Relaxed point defects in Y2HfS5 (C2/m)

Each is one defect in a periodic cell, named by the atoms that it adds and removes. Nearby atoms may have rearranged, and its site needn't be the most stable one. Unless it was free, the lattice is the bulk crystal's, which may come from another functional.

One Hf vacancy (Hf7S40Y16), relaxed in r2SCAN:
63
Lattice="5.8282 -7.6375 -7.9605 -11.6563 0 15.9211 -13.5971 15.275 0.0014" pbc="T T T"
S -0.3 -1.963 -5.51
Y -2.084 -0.002 -4.837
S 2.914 -3.821 -3.981
S -3.894 1.91 -4.018
Y 1.196 -5.754 -3.225
Y 0.996 -1.894 -3.089
Y -5.644 3.801 -3.13
S -0.716 -0.002 -2.607
S -0.653 -3.954 -2.479
S -7.469 5.675 -2.449
S -5.142 -0.003 -0.51
S -5.145 3.797 -0.504
S -11.868 9.453 -0.539
S -12.57 13.424 -0.242
Hf 0 -4.146 0
Hf -6.799 1.903 0.001
Hf -6.799 5.728 0.001
S -1.027 -1.851 0.244
S -1.729 -5.822 0.541
S -8.452 3.797 0.506
S -8.438 7.635 0.473
S -6.145 -1.892 2.453
S -6.145 1.886 2.453
S -12.978 7.635 2.477
S -12.944 11.321 2.48
Y -7.968 -0.002 3.147
Y -7.953 3.801 3.131
Y -14.594 13.381 3.09
Y -14.793 9.521 3.227
S -2.894 -0.002 3.76
S -9.722 5.722 3.942
S -2.914 -3.821 3.981
S -9.703 1.91 4.019
S -16.532 7.635 4.202
Y -4.632 -1.888 4.735
Y -11.472 3.832 4.831
Y -11.457 7.635 4.815
Y -4.832 -5.748 4.872
S -6.481 -3.689 5.482
S -6.447 -0.002 5.485
S -13.28 5.746 5.509
S -13.28 9.524 5.509
S -17.696 13.455 7.422
S -10.988 -0.003 7.489
S -10.973 3.835 7.456
S -18.399 9.484 7.718
Hf -5.828 -3.495 7.961
Hf -5.828 -0.002 7.961
Hf -12.627 1.904 7.961
Hf -12.627 5.73 7.961
S -6.855 -5.791 8.204
S -7.557 -1.82 8.501
S -14.28 3.835 8.466
S -14.283 7.635 8.472
S -11.956 1.958 10.411
S -18.772 11.586 10.441
S -18.71 7.635 10.569
Y -13.782 3.832 11.092
Y -20.421 9.527 11.051
Y -20.621 13.387 11.187
S -15.531 5.722 11.98
Y -17.341 7.635 12.799
S -19.125 9.595 13.472
